Relaxed crystal structures

NaSrInO3 (C2/m), relaxed in HSE06:
{"group": "C2/m", "cell": {"a": 5.789, "b": 10.203, "c": 5.84, "beta": 107.65}, "sites": [["In", "4g", 0, 0.1633, 0], ["Na", "2b", 0, 0.5, 0], ["Na", "2c", 0, 0, 0.5], ["Sr", "4h", 0, 0.3401, 0.5], ["O", "4i", 0.2104, 0, 0.2236], ["O", "8j", 0.2503, 0.3181, 0.2204]]}

SrCaCdO3 (C2/m), relaxed in HSE06:
{"group": "C2/m", "cell": {"a": 5.965, "b": 10.482, "c": 5.9, "beta": 108.85}, "sites": [["Cd", "4g", 0, 0.1615, 0], ["Ca", "2b", 0, 0.5, 0], ["Ca", "2c", 0, 0, 0.5], ["Sr", "4h", 0, 0.3308, 0.5], ["O", "4i", 0.2437, 0, 0.2484], ["O", "8j", 0.2563, 0.3403, 0.2399]]}

Na2SrIn2O5 (Cm), relaxed in HSE06:
{"group": "Cm", "cell": {"a": 11.425, "b": 3.302, "c": 8.241, "beta": 121.56}, "sites": [["Sr", "2a", 0, 0, 0], ["Na", "2a", 0.3947, 0, 0.5878], ["Na", "2a", 0.8051, 0, 0.217], ["In", "2a", 0.1971, 0, 0.8115], ["In", "2a", 0.5944, 0, 0.4101], ["O", "2a", 0.1787, 0, 0.3289], ["O", "2a", 0.6093, 0, 0.8902], ["O", "2a", 0.0183, 0, 0.5111], ["O", "2a", 0.3942, 0, 0.1029], ["O", "2a", 0.7724, 0, 0.7083]]}

Sr2CdZnO4 (P21/m), relaxed in HSE06:
{"group": "P2_1/m", "cell": {"a": 5.925, "b": 3.39, "c": 11.564, "beta": 84.42}, "sites": [["Sr", "2e", 0.1646, 0.25, 0.1308], ["Sr", "2e", 0.6262, 0.25, 0.3542], ["Zn", "2e", 0.3209, 0.25, 0.8744], ["Cd", "2e", 0.8782, 0.25, 0.6102], ["O", "2e", 0.0951, 0.25, 0.7521], ["O", "2e", 0.5916, 0.25, 0.7611], ["O", "2e", 0.2488, 0.25, 0.4906], ["O", "2e", 0.7523, 0.25, 0.0396]]}
